Computed properties of BaAlInPo4 (I222)

This crystal was built from BaAl2Po4 (I422; itself a constructed crystal) by replacing 50% of the Al by In in an ordered pattern.

How was it computed?
r2SCAN: meta-GGA DFT (VASP), gave the structure
HSE06: hybrid DFT (VASP), at the r2SCAN geometry
PBEsol: plane-wave DFT (VASP), relaxed for itself

Computing times, on virtual CPUs of a shared Intel Xeon server
Method | k-points | One run
r2SCAN (VASP) | 5×5×5 | 5 min on 4 CPUs
PBEsol (VASP) | 5×5×5 | 87 s on 4 CPUs
HSE06 (VASP) | 3×3×3 | 5.1 min on 16 CPUs
One run is the wall time to compute the 7-atom cell from scratch, at fixed geometry with those k-points, plus any analysis of its bands, orbitals and charges, which differs between methods.

Spin-orbit coupling splits the 6p bands of Po by 2 eV or more, so the gaps, masses and densities of states of a method without it are rough.

Where are the atoms?
data_BaAlInPo4
_symmetry_space_group_name_H-M 'I222'
_symmetry_Int_Tables_number 23
_cell_length_a 7.115
_cell_length_b 8.748
_cell_length_c 8.942
_cell_angle_alpha 90
_cell_angle_beta 90
_cell_angle_gamma 90
loop_
_atom_site_label
_atom_site_fract_x
_atom_site_fract_y
_atom_site_fract_z
In1 0 0.5 0
Al1 0 0 0.5
Ba1 0 0 0
Po1 0.2683 0.3206 0.1715

What is known of its stability?
At 0 K, PBEsol finds no imaginary vibration at the zone centre.

What does the calculation predict?
Property | r2SCAN | HSE06 | PBEsol
Band gap (eV) | 0.98 | 1.22 | 0.34
Formation energy (eV/atom) | −0.793 | n/a | −0.581
Volume per atom (Å³) | 39.76 | n/a | 37.23
Bulk modulus (GPa) | 21 | n/a | 24
Harmonic-mean electron mass (m_e) | 0.253 | n/a | 0.196
Harmonic-mean hole mass (m_e) | 0.24 | n/a | 0.17

In r2SCAN the gap is indirect; the valence edge is mainly Po p; the conduction edge is mainly In s and Po p.